Relaxed point defects in Sr2Bi2O5 (Pnma)

Each is one defect in a periodic cell, named by the atoms that it adds and removes. Nearby atoms may have rearranged, and its site needn't be the most stable one. Unless it was free, the lattice is the bulk crystal's, which may come from another functional.

One O vacancy (Bi16O39Sr16, charge +2), relaxed in r2SCAN:
71
Lattice="0 6.1841 -7.6715 0 -6.1841 -7.6715 -14.3894 0 0" pbc="T T T"
O -1.329 0.055 -14.505
O -5.953 -0.038 -14.343
O -3.671 -1.482 -12.492
Sr -0.976 -1.527 -12.484
O -13.153 0.108 -12.533
Bi -9.956 1.476 -12.529
Bi -11.771 -1.424 -12.384
O -8.515 0.014 -12.407
Sr -6.436 1.535 -12.446
Bi -2.568 1.585 -10.658
O -5.767 -3.002 -10.578
Sr -7.907 -1.582 -10.562
O -5.848 -0.042 -10.579
O -1.053 3.02 -10.629
O -5.903 3.162 -10.602
O -1.257 -3.127 -10.505
Bi -4.377 -1.48 -10.476
O -10.73 1.496 -10.534
O -1.21 0.053 -10.444
Sr -13.427 1.416 -10.364
O -8.388 -3.179 -8.672
Bi -11.646 -1.636 -8.714
O -8.466 0 -8.697
O -3.424 1.658 -8.703
O -8.465 3.001 -8.683
Bi -11.587 4.603 -8.681
Sr -0.743 4.604 -8.668
Bi -9.846 -4.622 -8.551
Sr -6.239 -4.628 -8.645
O -3.461 -4.535 -8.624
O -13.114 -3.065 -8.611
Sr -0.788 -1.572 -8.581
Bi -9.869 1.493 -8.562
Sr -6.265 1.553 -8.643
O -13.003 3.111 -8.555
O -13.034 -0.119 -8.495
Sr -13.639 -4.766 -6.881
Sr -8.147 -1.616 -6.75
Bi -4.604 -1.504 -6.769
O -1.294 3.052 -6.774
Bi -4.495 4.698 -6.802
O -10.916 -1.946 -6.727
O -1.315 0.095 -6.736
Sr -13.594 1.558 -6.689
Bi -2.74 1.598 -6.692
O -5.885 3.178 -6.691
Sr -8.096 4.622 -6.715
O -10.901 4.689 -6.664
Bi -2.714 -4.611 -6.636
O -1.212 -3.165 -6.64
O -5.968 -3.028 -6.636
O -6.067 -0.056 -6.59
O -12.754 -0.031 -4.869
O -3.717 -1.517 -4.811
Sr -1.145 -1.444 -4.806
Sr -6.247 1.659 -4.785
Bi -10.175 1.787 -4.843
O -13.144 3.23 -4.838
O -8.603 -3.154 -4.734
Bi -11.287 -1.462 -4.723
O -9.488 -0.255 -4.707
O -8.405 2.824 -4.743
O -5.952 -0.056 -2.985
Sr -7.994 -1.595 -2.858
Sr -13.454 1.563 -2.89
Bi -2.672 1.576 -2.935
Bi -4.507 -1.522 -2.822
O -1.238 0.082 -2.847
O -10.749 1.84 -2.823
O -13.037 -0.112 -0.983
O -8.483 0.029 -1.05

One O vacancy (Bi16O39Sr16, charge +1, atomic moments summing to 0.7 μB), relaxed in r2SCAN:
71
Lattice="0 6.1841 -7.6715 0 -6.1841 -7.6715 -14.3894 0 0" pbc="T T T"
O -1.332 0.021 -14.478
O -5.944 -0.024 -14.315
Sr -0.952 -1.573 -12.469
O -3.674 -1.527 -12.484
O -13.116 -0.007 -12.509
Bi -9.998 1.532 -12.517
Sr -6.472 1.569 -12.455
Bi -11.715 -1.547 -12.413
O -8.552 0.074 -12.416
Bi -2.583 1.551 -10.665
O -5.854 -3.005 -10.598
Sr -7.952 -1.539 -10.567
O -5.852 -0.027 -10.616
O -1.073 2.986 -10.63
O -5.896 3.176 -10.619
O -1.182 -3.171 -10.475
Bi -4.435 -1.513 -10.489
O -10.747 1.522 -10.516
O -1.227 0.017 -10.445
Sr -13.43 1.405 -10.411
O -8.48 -3.122 -8.683
Bi -11.601 -1.562 -8.682
O -8.434 0.067 -8.703
Sr -6.258 1.577 -8.658
O -3.444 1.701 -8.716
O -8.459 3.052 -8.695
Bi -11.625 4.585 -8.721
Sr -0.78 4.57 -8.656
Bi -9.857 -4.647 -8.559
Sr -6.261 -4.612 -8.638
O -3.451 -4.479 -8.601
Sr -0.755 -1.607 -8.571
Bi -9.852 1.544 -8.551
O -13.039 3.091 -8.567
O -12.979 -3.084 -8.49
O -13.075 -0.127 -8.548
Sr -13.615 -4.821 -6.825
Bi -4.546 -1.557 -6.8
O -1.399 0.059 -6.794
O -1.313 3.016 -6.753
Bi -4.531 4.672 -6.782
Sr -8.122 -1.514 -6.703
O -10.841 -1.345 -6.693
O -5.907 -0.022 -6.681
Sr -13.646 1.52 -6.705
Bi -2.793 1.583 -6.695
O -5.94 3.174 -6.661
Sr -8.129 4.648 -6.707
O -10.917 4.692 -6.719
Bi -2.7 -4.626 -6.618
O -1.177 -3.206 -6.636
O -5.992 -3.009 -6.648
O -13.132 3.144 -4.859
Bi -11.72 -1.591 -4.788
O -3.712 -1.56 -4.82
Sr -1.132 -1.443 -4.803
O -13.246 -0.205 -4.845
Bi -9.949 1.523 -4.849
Sr -6.422 1.567 -4.784
O -8.558 3.044 -4.752
O -8.636 -3.113 -4.742
O -8.489 0.079 -4.742
Sr -7.958 -1.522 -2.894
O -5.816 -0.031 -2.911
Sr -13.437 1.525 -2.875
O -10.711 1.56 -2.853
Bi -2.678 1.598 -2.917
Bi -4.445 -1.559 -2.81
O -1.324 0.047 -2.792
O -13.085 -0.137 -0.981
O -8.425 0.069 -1.023

One Sr vacancy (Bi16O40Sr15, charge -2), loosely relaxed in r2SCAN:
71
Lattice="0 6.1841 -7.6715 0 -6.1841 -7.6715 -14.3894 0 0" pbc="T T T"
O -1.469 0.047 -14.492
O -5.888 -0.052 -14.351
O -13.266 -0.198 -12.879
O -3.706 -1.616 -12.513
Sr -0.958 -1.512 -12.475
Bi -9.862 1.548 -12.518
Sr -6.344 1.547 -12.459
Bi -11.762 -1.463 -12.433
O -8.415 0.073 -12.433
O -5.874 -3.033 -10.617
Sr -7.927 -1.537 -10.562
O -5.778 -0.065 -10.595
Bi -2.815 1.548 -10.604
O -5.777 3.163 -10.596
O -1.212 -3.147 -10.481
Bi -4.379 -1.59 -10.493
O -1.633 -0.124 -10.454
O -10.462 1.551 -10.527
O -1.637 3.224 -10.452
Sr -6.25 -4.637 -8.671
O -3.556 -4.639 -8.7
O -8.415 -3.147 -8.687
O -8.371 0.058 -8.666
O -8.369 3.041 -8.665
O -12.993 -3.064 -8.631
Bi -11.616 -1.522 -8.648
Sr -0.735 -1.496 -8.604
Sr -6.235 1.548 -8.638
O -3.605 1.543 -8.602
Bi -9.798 1.551 -8.553
Bi -11.62 4.619 -8.648
Sr -0.733 4.594 -8.605
Bi -9.844 -4.635 -8.546
O -13.065 3.274 -8.25
O -13.065 -0.179 -8.25
Sr -13.723 -4.634 -6.782
O -1.469 -3.133 -6.816
Bi -4.507 -1.51 -6.814
Bi -4.505 4.604 -6.816
Bi -2.864 -4.636 -6.685
O -5.887 -3.04 -6.68
O -10.76 -1.607 -6.678
Sr -8.115 -1.549 -6.697
O -5.952 -0.051 -6.651
O -1.408 0.055 -6.719
Sr -13.663 1.547 -6.697
O -1.413 3.038 -6.723
O -5.948 3.142 -6.651
Sr -8.113 4.646 -6.698
O -10.76 4.702 -6.679
Bi -2.823 1.545 -6.615
O -13.268 -2.889 -5.204
O -8.413 -3.163 -4.762
Bi -11.762 -1.627 -4.759
Sr -0.958 -1.576 -4.8
O -3.708 -1.466 -4.839
O -13.049 -0.012 -4.799
Bi -9.973 1.547 -4.849
Sr -6.449 1.547 -4.779
O -13.052 3.108 -4.802
O -8.534 0.062 -4.74
O -8.533 3.032 -4.74
Bi -2.614 1.549 -2.96
Sr -7.927 -1.551 -2.89
O -5.875 -0.054 -2.942
Sr -13.397 1.549 -2.866
Bi -4.377 -1.496 -2.819
O -1.211 0.063 -2.81
O -10.649 1.546 -2.843
O -12.991 -0.019 -0.957
O -8.414 0.063 -1.016

One Sr vacancy (Bi16O40Sr15, charge -1, atomic moments summing to 0.9 μB), relaxed in r2SCAN:
71
Lattice="0 6.1841 -7.6715 0 -6.1841 -7.6715 -14.3894 0 0" pbc="T T T"
O -1.469 0.047 -14.479
O -5.871 -0.05 -14.35
O -13.284 -0.194 -12.868
O -3.692 -1.629 -12.512
Sr -0.973 -1.53 -12.484
Bi -9.858 1.549 -12.517
Sr -6.349 1.547 -12.465
Bi -11.768 -1.456 -12.448
O -8.417 0.069 -12.429
O -5.878 -3.037 -10.62
Sr -7.921 -1.535 -10.563
O -5.741 -0.055 -10.598
Bi -2.825 1.548 -10.572
O -5.74 3.151 -10.6
O -1.2 -3.149 -10.479
Bi -4.38 -1.614 -10.498
O -1.641 -0.117 -10.462
O -10.474 1.549 -10.527
O -1.644 3.216 -10.461
Sr -6.254 -4.637 -8.667
O -3.541 -4.639 -8.691
O -8.416 -3.143 -8.687
O -8.375 0.056 -8.671
O -8.373 3.043 -8.671
O -13.001 -3.063 -8.621
Bi -11.626 -1.526 -8.641
Sr -0.749 -1.514 -8.598
Sr -6.244 1.547 -8.633
O -3.597 1.545 -8.592
Bi -9.8 1.55 -8.554
Bi -11.628 4.625 -8.641
Sr -0.747 4.612 -8.597
Bi -9.839 -4.635 -8.545
O -13.077 -0.176 -8.274
O -13.078 3.272 -8.275
Sr -13.727 -4.634 -6.787
O -1.47 -3.134 -6.804
Bi -4.505 -1.502 -6.812
Bi -4.506 4.595 -6.812
Bi -2.869 -4.636 -6.676
O -5.869 -3.043 -6.679
O -10.767 -1.61 -6.682
Sr -8.104 -1.548 -6.697
O -1.393 0.061 -6.726
Sr -13.651 1.547 -6.703
O -1.396 3.033 -6.728
Sr -8.104 4.644 -6.697
O -10.769 4.708 -6.68
O -5.953 -0.049 -6.649
Bi -2.811 1.546 -6.604
O -5.951 3.14 -6.648
O -13.284 -2.89 -5.196
O -8.414 -3.159 -4.758
Bi -11.766 -1.63 -4.777
Sr -0.972 -1.558 -4.81
O -3.692 -1.454 -4.84
O -13.035 -0.01 -4.81
Bi -9.979 1.548 -4.848
Sr -6.464 1.546 -4.78
O -13.039 3.108 -4.811
O -8.548 0.056 -4.737
O -8.546 3.039 -4.736
Bi -2.61 1.548 -2.958
Sr -7.921 -1.552 -2.891
O -5.877 -0.052 -2.944
Sr -13.387 1.548 -2.866
Bi -4.378 -1.475 -2.826
O -1.2 0.062 -2.809
O -10.661 1.546 -2.84
O -8.415 0.059 -1.015
O -13.001 -0.021 -0.946

One interstitial O atom (Bi16O41Sr16, charge -2), relaxed in r2SCAN:
73
Lattice="0 6.1841 -7.6715 0 -6.1841 -7.6715 -14.3894 0 0" pbc="T T T"
O -1.328 0.05 -14.456
O -11.29 -0.148 -14.363
O -5.993 -0.039 -14.319
Bi -11.707 -1.487 -12.61
O -3.739 -1.543 -12.494
Bi -9.987 1.592 -12.541
Sr -6.474 1.569 -12.454
Sr -0.917 -1.529 -12.444
O -13.29 -0.074 -12.371
O -8.558 0.09 -12.42
O -5.865 -3.01 -10.589
O -5.86 -0.033 -10.601
Bi -2.715 1.56 -10.623
O -1.279 3.03 -10.556
O -5.857 3.178 -10.603
Sr -7.986 -1.516 -10.548
Bi -4.44 -1.525 -10.487
Sr -13.439 1.579 -10.531
O -10.703 1.567 -10.525
O -1.279 -3.144 -10.448
O -1.362 0.035 -10.418
O -8.4 -3.115 -8.674
Bi -11.613 -1.517 -8.701
O -8.408 0.086 -8.665
O -8.432 3.048 -8.72
Sr -0.775 4.654 -8.683
Sr -6.295 -4.618 -8.629
O -3.52 -4.647 -8.643
O -13.023 -3.016 -8.575
Sr -0.714 -1.542 -8.596
O -13.041 -0.035 -8.566
Sr -6.294 1.571 -8.639
O -3.529 1.64 -8.641
O -13.127 3.225 -8.635
Bi -9.883 -4.586 -8.541
Bi -9.88 1.579 -8.536
Bi -11.619 4.696 -8.461
O -1.327 -3.146 -6.773
Bi -4.512 -1.531 -6.791
O -1.329 0.086 -6.787
O -1.329 3.061 -6.774
Bi -4.591 4.65 -6.788
Sr -13.472 -4.781 -6.735
Bi -2.729 -4.642 -6.655
O -5.925 -3.02 -6.652
O -10.879 -1.515 -6.69
Sr -8.144 -1.512 -6.695
Bi -2.739 1.578 -6.653
Sr -13.512 1.679 -6.733
O -10.925 3.424 -6.687
Sr -8.283 4.622 -6.695
O -5.914 -0.031 -6.65
O -6.016 3.172 -6.65
O -13.119 -3.017 -4.869
O -13.155 -0.031 -4.885
Bi -9.982 1.582 -4.872
O -3.698 -1.533 -4.818
Sr -0.907 -1.536 -4.844
O -8.503 0.089 -4.757
Sr -6.464 1.564 -4.771
O -13.216 3.22 -4.812
O -8.499 -3.12 -4.747
Bi -11.726 -1.507 -4.712
O -8.521 3.039 -4.694
Bi -2.718 1.585 -2.96
Sr -7.984 -1.514 -2.894
O -5.851 -0.038 -2.916
O -1.362 0.048 -2.901
Sr -13.444 1.578 -2.885
O -10.704 1.594 -2.852
Bi -4.426 -1.527 -2.816
O -13.194 -0.081 -1.084
O -8.467 0.088 -1.004

One interstitial O atom (Bi16O41Sr16, charge -1, atomic moments summing to 0.9 μB), loosely relaxed in r2SCAN:
73
Lattice="0 6.1841 -7.6715 0 -6.1841 -7.6715 -14.3894 0 0" pbc="T T T"
O -11.294 -0.158 -14.372
O -1.28 0.066 -14.444
O -6.014 -0.046 -14.319
Bi -11.728 -1.491 -12.663
O -3.73 -1.527 -12.5
Bi -9.994 1.604 -12.524
Sr -6.474 1.566 -12.45
Sr -0.952 -1.527 -12.443
O -8.596 0.076 -12.404
O -13.254 -0.077 -12.35
O -5.856 -3.013 -10.589
O -5.863 -0.035 -10.602
Bi -2.708 1.566 -10.618
O -5.856 3.174 -10.603
O -1.277 -3.138 -10.464
Sr -7.97 -1.524 -10.548
Bi -4.438 -1.521 -10.491
Sr -13.457 1.589 -10.514
O -10.713 1.587 -10.508
O -1.275 3.042 -10.541
O -1.33 0.057 -10.436
O -8.403 -3.122 -8.676
Bi -11.62 -1.519 -8.702
O -8.412 0.08 -8.671
O -8.445 3.052 -8.714
Sr -0.802 4.658 -8.675
O -3.505 -4.667 -8.634
Bi -9.887 -4.577 -8.55
Sr -6.286 -4.62 -8.63
O -13.029 -3.019 -8.578
Sr -0.731 -1.537 -8.604
O -13.044 -0.034 -8.565
Sr -6.278 1.569 -8.639
O -3.522 1.638 -8.638
O -13.121 3.231 -8.617
Bi -9.869 1.568 -8.533
Bi -11.637 4.695 -8.445
O -1.316 -3.146 -6.777
Bi -4.516 -1.535 -6.788
O -1.333 0.087 -6.787
O -1.32 3.059 -6.767
Bi -4.593 4.659 -6.789
Sr -13.489 -4.726 -6.737
Bi -2.713 -4.645 -6.65
O -10.886 -1.521 -6.695
Sr -8.132 -1.52 -6.695
O -5.92 -0.035 -6.651
Sr -13.55 1.63 -6.737
Bi -2.743 1.579 -6.651
O -10.92 3.419 -6.694
Sr -8.229 4.63 -6.693
O -5.929 -3.025 -6.648
O -6.012 3.175 -6.648
O -13.125 -3.023 -4.868
O -13.153 -0.029 -4.888
Bi -9.97 1.565 -4.869
O -3.693 -1.531 -4.819
Sr -0.926 -1.533 -4.839
O -8.506 0.08 -4.752
Sr -6.452 1.561 -4.771
O -13.206 3.224 -4.83
O -8.507 -3.124 -4.743
Bi -11.733 -1.511 -4.717
O -8.533 3.042 -4.698
Bi -2.712 1.578 -2.951
Sr -7.969 -1.521 -2.893
O -5.853 -0.039 -2.914
O -1.33 0.063 -2.891
Sr -13.462 1.583 -2.9
O -10.713 1.604 -2.862
Bi -4.427 -1.528 -2.818
O -13.166 -0.083 -1.105
O -8.504 0.073 -1.017

One interstitial Sr atom (Bi16O40Sr17, charge +2), loosely relaxed in r2SCAN:
73
Lattice="0 6.1841 -7.6715 0 -6.1841 -7.6715 -14.3894 0 0" pbc="T T T"
O -1.147 0.055 -14.462
O -5.929 -0.041 -14.428
Bi -10.395 1.543 -12.68
Sr -5.414 1.541 -12.669
Sr -0.845 -1.553 -12.503
O -3.763 -1.127 -12.519
O -12.769 0.015 -12.542
Bi -11.585 -1.68 -12.446
O -8.934 0.004 -12.432
Sr -7.953 1.549 -10.843
O -5.831 -2.99 -10.656
O -6.004 0.009 -10.695
O -6.004 3.086 -10.699
Sr -8.04 -1.715 -10.607
Bi -2.506 1.545 -10.649
O -1.261 -3.133 -10.532
Bi -4.496 -1.431 -10.538
O -1.114 0.055 -10.539
Sr -13.34 1.545 -10.534
O -10.642 1.536 -10.508
O -1.11 3.034 -10.541
Bi -11.573 -1.516 -8.758
O -8.461 0.12 -8.771
O -8.466 2.975 -8.771
Bi -11.572 4.608 -8.758
Sr -6.262 -4.638 -8.698
O -8.448 -3.165 -8.712
Sr -0.676 -1.549 -8.655
O -3.457 1.549 -8.708
Sr -0.679 4.636 -8.655
Bi -9.882 -4.641 -8.594
O -3.425 -4.637 -8.649
O -12.961 -3.036 -8.637
O -13.002 -0.047 -8.603
O -12.999 3.136 -8.599
Bi -9.958 1.545 -8.455
Sr -6.06 1.544 -8.443
Sr -13.467 -4.642 -6.791
O -1.144 -3.151 -6.789
O -5.931 -3.053 -6.751
Bi -4.465 -1.607 -6.845
O -10.804 -1.37 -6.774
O -1.353 0.033 -6.788
Sr -13.627 1.543 -6.75
O -1.35 3.053 -6.784
O -10.805 4.476 -6.774
Bi -4.465 4.695 -6.843
Bi -2.543 -4.639 -6.712
Sr -8.142 -1.6 -6.718
Bi -2.742 1.544 -6.684
Sr -8.141 4.692 -6.718
O -5.829 -0.08 -6.641
O -5.831 3.17 -6.639
O -12.753 -3.117 -4.872
O -13.171 -0.088 -4.897
Bi -9.901 1.543 -4.916
O -13.165 3.17 -4.897
O -8.951 -3.091 -4.754
O -3.758 -1.954 -4.85
Sr -0.852 -1.541 -4.832
Bi -11.582 -1.413 -4.775
O -8.453 0.085 -4.83
Sr -6.365 1.545 -4.802
O -8.456 3.004 -4.828
O -5.831 -0.102 -2.984
Bi -2.66 1.546 -2.969
Bi -4.494 -1.66 -2.867
Sr -8.041 -1.377 -2.935
O -1.269 0.035 -2.861
Sr -13.437 1.543 -2.921
O -10.635 1.537 -2.918
O -12.967 -0.062 -0.969
O -8.443 0.073 -1.041

One interstitial Bi atom (Bi17O40Sr16, charge +5), loosely relaxed in r2SCAN:
73
Lattice="0 6.1841 -7.6715 0 -6.1841 -7.6715 -14.3894 0 0" pbc="T T T"
O -1.215 0.146 -14.47
O -5.863 0.021 -14.305
Sr -0.994 -1.562 -12.472
Bi -10.149 1.305 -12.498
Bi -11.766 -1.719 -12.374
O -3.681 -1.483 -12.439
O -13.152 -0.212 -12.363
O -8.44 0.141 -12.388
Sr -6.394 1.539 -12.442
Bi -2.712 1.64 -10.703
Sr -7.886 -1.531 -10.64
O -1.281 0.167 -10.603
Sr -13.518 1.522 -10.583
O -1.226 3.084 -10.632
O -5.905 3.208 -10.639
O -5.854 -2.984 -10.51
Bi -4.456 -1.463 -10.458
O -5.903 -0.007 -10.548
O -10.848 1.457 -10.486
O -1.15 -3.072 -10.437
Bi -10.917 -1.531 -8.928
O -9.215 -2.909 -8.741
Sr -1.279 -1.307 -8.738
O -8.991 -0.183 -8.724
O -3.496 1.564 -8.713
O -8.368 2.957 -8.72
Bi -11.694 4.463 -8.716
Sr -0.851 4.59 -8.665
Bi -10.054 -4.856 -8.589
Sr -6.132 -4.656 -8.615
Sr -6.161 1.654 -8.645
O -13.131 3.004 -8.585
O -3.285 -4.226 -8.493
Bi -9.955 1.67 -8.549
O -12.353 -3.223 -8.256
O -13.271 -0.531 -8.297
Bi -4.737 -1.524 -6.822
O -1.438 3.073 -6.765
Bi -4.43 4.74 -6.762
Sr -13.303 -5.15 -6.73
O -6.184 -2.997 -6.673
O -0.638 -2.963 -6.742
Bi -13.083 -1.91 -6.731
Sr -8.18 -1.523 -6.711
O -10.947 -1.264 -6.723
O -6.142 -0.012 -6.667
O -1.522 0.097 -6.725
Sr -13.801 1.553 -6.722
Bi -2.905 1.629 -6.667
O -5.85 3.239 -6.67
O -11.027 4.714 -6.701
Sr -8.015 4.689 -6.704
Bi -2.354 -4.369 -6.616
O -12.355 -3.232 -5.209
O -13.256 -0.536 -5.173
O -3.815 -1.572 -4.891
Bi -10.029 1.651 -4.878
O -13.17 2.983 -4.852
Sr -6.299 1.658 -4.784
O -9.223 -2.954 -4.715
Sr -1.282 -1.317 -4.683
O -9.009 -0.181 -4.717
O -8.438 2.938 -4.726
Bi -10.923 -1.565 -4.524
Bi -4.455 -1.522 -2.859
O -5.831 0.004 -2.949
O -10.829 1.437 -2.912
Bi -2.652 1.711 -2.861
Sr -7.879 -1.485 -2.8
O -1.291 0.168 -2.757
Sr -13.491 1.574 -2.782
O -13.086 -0.223 -1.084
O -8.315 0.212 -1.035

One interstitial Bi atom (Bi17O40Sr16, charge +3), relaxed in r2SCAN:
73
Lattice="0 6.1841 -7.6715 0 -6.1841 -7.6715 -14.3894 0 0" pbc="T T T"
O -1.325 0.001 -14.486
O -5.852 -0.057 -14.311
Sr -0.986 -1.606 -12.503
O -13.188 -0.123 -12.488
Bi -10.143 1.405 -12.534
Sr -6.396 1.5 -12.457
O -3.696 -1.65 -12.443
Bi -11.772 -1.605 -12.388
O -8.457 0.176 -12.411
Bi -2.691 1.514 -10.662
Sr -7.959 -1.485 -10.595
O -5.849 -0.054 -10.589
O -1.263 0.042 -10.561
O -1.232 2.983 -10.577
O -5.956 3.152 -10.62
O -1.14 -3.2 -10.478
O -5.938 -3.025 -10.519
Bi -4.471 -1.573 -10.459
O -10.774 1.364 -10.498
Sr -13.435 1.465 -10.522
Bi -11.182 -1.515 -8.916
O -9.192 -2.863 -8.711
Sr -1.014 -1.494 -8.748
O -8.546 0.055 -8.676
O -3.474 1.444 -8.672
O -8.445 3.086 -8.709
Bi -11.656 4.538 -8.685
Sr -0.815 4.564 -8.665
Bi -10.057 -4.764 -8.58
Sr -6.165 -4.701 -8.626
O -3.437 -4.48 -8.617
Bi -9.882 1.618 -8.555
Sr -6.281 1.554 -8.635
O -13.086 3.069 -8.599
O -13.035 -0.303 -8.494
O -12.432 -3.139 -8.383
Sr -13.525 -4.936 -6.772
Bi -4.713 -1.594 -6.807
O -1.37 2.98 -6.791
Bi -4.479 4.595 -6.759
Bi -2.636 -4.609 -6.652
O -1.079 -3.206 -6.731
O -6.184 -3.039 -6.685
Sr -8.211 -1.511 -6.737
O -10.964 -1.256 -6.701
O -1.299 -0.001 -6.733
Bi -2.772 1.48 -6.669
Sr -13.647 1.616 -6.737
O -5.94 3.144 -6.655
O -10.939 4.639 -6.683
Sr -8.082 4.701 -6.703
Bi -13.151 -1.688 -6.557
O -6.063 -0.062 -6.626
O -12.342 -3.117 -4.978
O -3.82 -1.67 -4.853
O -12.875 -0.202 -4.912
Bi -10.044 1.696 -4.902
O -13.168 3.087 -4.86
O -8.868 -0.029 -4.778
Sr -6.449 1.592 -4.769
O -9.156 -2.916 -4.715
Sr -1.346 -1.528 -4.713
O -8.5 3.041 -4.725
Bi -10.966 -1.471 -4.452
O -5.842 -0.05 -2.951
Sr -13.431 1.426 -2.936
O -10.794 1.432 -2.921
Bi -2.656 1.594 -2.932
Bi -4.494 -1.595 -2.827
Sr -7.928 -1.476 -2.83
O -1.315 0.028 -2.834
O -13.085 -0.168 -0.997
O -8.349 0.226 -1.04

One interstitial Bi atom (Bi17O40Sr16, charge +4, atomic moments summing to 0.9 μB), relaxed in r2SCAN:
73
Lattice="0 6.1841 -7.6715 0 -6.1841 -7.6715 -14.3894 0 0" pbc="T T T"
O -1.283 0.08 -14.474
O -5.864 -0.011 -14.304
Sr -0.986 -1.574 -12.489
Bi -10.159 1.369 -12.517
Bi -11.759 -1.659 -12.381
O -3.69 -1.533 -12.433
O -13.165 -0.166 -12.429
O -8.458 0.168 -12.395
Sr -6.403 1.526 -12.447
Bi -2.703 1.599 -10.691
Sr -7.925 -1.504 -10.624
O -5.89 -0.021 -10.555
O -1.28 0.121 -10.596
O -1.227 3.05 -10.607
O -5.907 3.195 -10.641
O -1.139 -3.13 -10.458
O -5.894 -2.993 -10.518
Bi -4.466 -1.502 -10.45
Sr -13.483 1.492 -10.546
O -10.833 1.452 -10.492
Bi -10.992 -1.513 -8.917
Sr -1.164 -1.382 -8.755
O -9.208 -2.893 -8.718
O -8.918 -0.13 -8.699
O -3.48 1.508 -8.694
O -8.372 2.982 -8.717
Bi -11.679 4.512 -8.704
Sr -0.839 4.588 -8.657
Bi -10.068 -4.817 -8.585
Sr -6.151 -4.669 -8.618
O -3.374 -4.337 -8.556
Sr -6.184 1.632 -8.641
Bi -9.949 1.672 -8.55
O -13.117 3.052 -8.592
O -13.119 -0.383 -8.418
O -12.337 -3.172 -8.287
Bi -4.722 -1.545 -6.815
O -1.41 3.034 -6.772
Bi -4.445 4.689 -6.756
Sr -13.423 -5.023 -6.743
O -0.852 -3.095 -6.743
O -6.177 -3.007 -6.668
Bi -13.126 -1.79 -6.694
Sr -8.203 -1.516 -6.704
O -10.952 -1.229 -6.703
O -6.109 -0.026 -6.667
O -1.392 0.058 -6.74
Sr -13.719 1.595 -6.732
Bi -2.836 1.553 -6.666
O -5.873 3.199 -6.657
O -10.97 4.667 -6.697
Sr -8.052 4.701 -6.704
Bi -2.498 -4.468 -6.632
O -12.35 -3.167 -5.098
O -13.079 -0.359 -4.998
O -3.793 -1.568 -4.879
Bi -10.028 1.671 -4.889
O -13.163 3.042 -4.859
Sr -6.379 1.628 -4.778
O -9.205 -2.923 -4.715
Sr -1.26 -1.396 -4.694
O -8.915 -0.092 -4.734
O -8.469 3 -4.729
Bi -10.983 -1.509 -4.496
Bi -4.457 -1.535 -2.851
O -5.834 -0.011 -2.949
O -10.82 1.439 -2.92
Sr -13.465 1.482 -2.886
Bi -2.659 1.67 -2.896
Sr -7.902 -1.481 -2.814
O -1.317 0.11 -2.786
O -13.09 -0.182 -1.033
O -8.335 0.217 -1.036

One interstitial Bi atom (Bi17O40Sr16, charge +2, atomic moments summing to 0.8 μB), loosely relaxed in r2SCAN:
73
Lattice="0 6.1841 -7.6715 0 -6.1841 -7.6715 -14.3894 0 0" pbc="T T T"
O -1.306 -0.014 -14.471
O -5.872 -0.038 -14.307
O -3.69 -1.656 -12.459
Sr -0.976 -1.624 -12.485
O -13.179 -0.148 -12.463
Bi -10.171 1.403 -12.536
Sr -6.445 1.527 -12.464
Bi -11.772 -1.666 -12.421
O -8.475 0.179 -12.428
Bi -2.686 1.521 -10.666
Sr -7.951 -1.469 -10.611
O -5.816 -0.031 -10.631
O -1.203 2.969 -10.577
O -5.954 3.169 -10.633
O -1.154 -3.21 -10.454
O -5.93 -3.012 -10.526
Bi -4.459 -1.561 -10.475
O -1.286 0.024 -10.541
O -10.773 1.246 -10.487
Sr -13.433 1.445 -10.506
Bi -11.288 -1.455 -9.171
O -9.19 -2.823 -8.814
Sr -0.998 -1.51 -8.711
O -8.359 0.129 -8.696
O -3.488 1.486 -8.681
O -8.498 3.113 -8.727
Bi -11.656 4.524 -8.709
Sr -0.805 4.546 -8.652
Bi -10.058 -4.706 -8.604
Sr -6.171 -4.689 -8.633
O -3.441 -4.493 -8.591
Bi -9.844 1.544 -8.553
Sr -6.264 1.574 -8.646
O -13.106 -0.307 -8.496
O -13.088 3.043 -8.538
O -12.377 -3.136 -8.346
Sr -13.498 -4.976 -6.762
Bi -4.717 -1.612 -6.805
Sr -8.283 -1.491 -6.773
O -1.396 2.974 -6.782
Bi -4.501 4.616 -6.766
O -10.902 4.794 -6.767
O -1.063 -3.232 -6.726
O -6.23 -3.019 -6.692
O -1.375 -0.005 -6.734
Bi -2.822 1.494 -6.663
Sr -13.696 1.561 -6.723
O -5.953 3.16 -6.662
Sr -8.14 4.726 -6.725
Bi -2.62 -4.623 -6.629
Bi -13.039 -1.729 -6.563
O -6.017 -0.047 -6.62
O -10.935 -1.213 -6.496
O -12.327 -3.144 -4.877
O -3.784 -1.706 -4.864
Bi -10.008 1.664 -4.913
O -13.227 3.057 -4.881
O -12.994 -0.262 -4.825
O -8.723 0.029 -4.766
Sr -6.472 1.586 -4.775
O -9.163 -2.929 -4.664
Sr -1.256 -1.517 -4.717
O -8.516 3.07 -4.748
Bi -10.996 -1.469 -4.369
O -5.794 -0.038 -2.951
Sr -13.433 1.424 -2.931
O -10.797 1.381 -2.947
Bi -2.678 1.592 -2.914
Bi -4.465 -1.603 -2.841
Sr -7.921 -1.456 -2.835
O -1.358 0.012 -2.811
O -8.343 0.265 -1.061
O -13.103 -0.181 -1.012
